Computed properties of Cr4FeAl2O (P-3m1)

Cr4FeAl2O was modelled from Ti4FeAl2O (P-3m1; itself a constructed crystal) by replacing Ti by Mn, then replacing Mn by Cr.

How was it computed?
VASP relaxed the cell in PBEsol, with PBE PAW potentials (O, Al, Cr_pv, Fe), a 520 eV cutoff, Gaussian smearing of 0.1 eV. A copy was also relaxed with the machine-learned potential SevenNet-0.

Computing times, on virtual CPUs of a shared Intel Xeon server
Method | k-points | One run
PBEsol (VASP) | 16×16×3 | not given
TASK (VASP) | 16×16×3 | not given
SevenNet-0 | n/a | under 1 s on 1 CPU
PBEsol+DMFT (w2dynamics) | 18×18×4 | 14 min on 8 CPUs
One run is the wall time to compute the 8-atom cell from scratch, at fixed geometry with those k-points, plus any analysis of its bands, orbitals and charges, which differs between methods. DMFT's k-points and times are for primitive cells, which can have fewer atoms, and one run covers its bands and all the iterations of its loop.

A machine-learned potential finds that this structure, once disturbed, distorts and gains at least 42 meV per atom. The density of states is a broadened average over interpolated bands, and can be 20% or more from the value at the Fermi level itself. Bulk Cr4FeAl2O was computed with parallel spins. At its relaxed geometry under PBEsol, one antiparallel start ends within 15 meV per magnetic atom, so the true order is left open.

What does the calculation predict?
Property | Method and value
Formation energy (eV/atom) | PBEsol gives −0.232
Spin moment per atom (μB) | PBEsol gives 0.25
Volume per atom (Å³) | PBEsol gives 11.07, SevenNet-0 gives 12.03
Density of states at E_F (states/eV per atom) | PBEsol gives 1.11

It has no band gap in PBEsol, and the states at the Fermi level are mainly Cr d. TASK in the program VASP disagrees on the spin moment per atom, giving 1.34 μB. The hybrid HSE06 in the program VASP has no result, as it failed a test of convergence. Dynamical mean-field theory (PBEsol+DMFT in w2dynamics; U = 5.7 eV and J = 0.7 eV on Cr d; U = 7.2 eV and J = 0.82 eV on Fe d; a static U of 8 eV on O p) describes the paramagnet at 600 K. Such results depend on U and J, and some true Mott insulators stay metals. The paramagnet is a metal whose quasiparticles are damped, so its mass enhancement is rough. It has a mass enhancement of 2.1 and unscreened d moments of up to 1.3 μB.

What is known of its stability?
At 0 K, SevenNet-0 finds it unstable against strain.

Where are the atoms?
The crystal is trigonal (P-3m1). Its primitive cell in JSON:
{"lattice_angstrom": [[2.6105, 0.0, 0.0], [-1.3052, 2.2608, 0.0], [0.0, 0.0, 15.0114]], "species": ["O", "Al", "Al", "Cr", "Cr", "Cr", "Cr", "Fe"], "fractional": [[0.0, 0.0, 0.5], [0.3333, 0.6667, 0.7323], [0.6667, 0.3333, 0.2677], [0.3333, 0.6667, 0.1266], [0.6667, 0.3333, 0.8734], [0.3333, 0.6667, 0.4089], [0.6667, 0.3333, 0.5911], [0.0, 0.0, 0.0]]}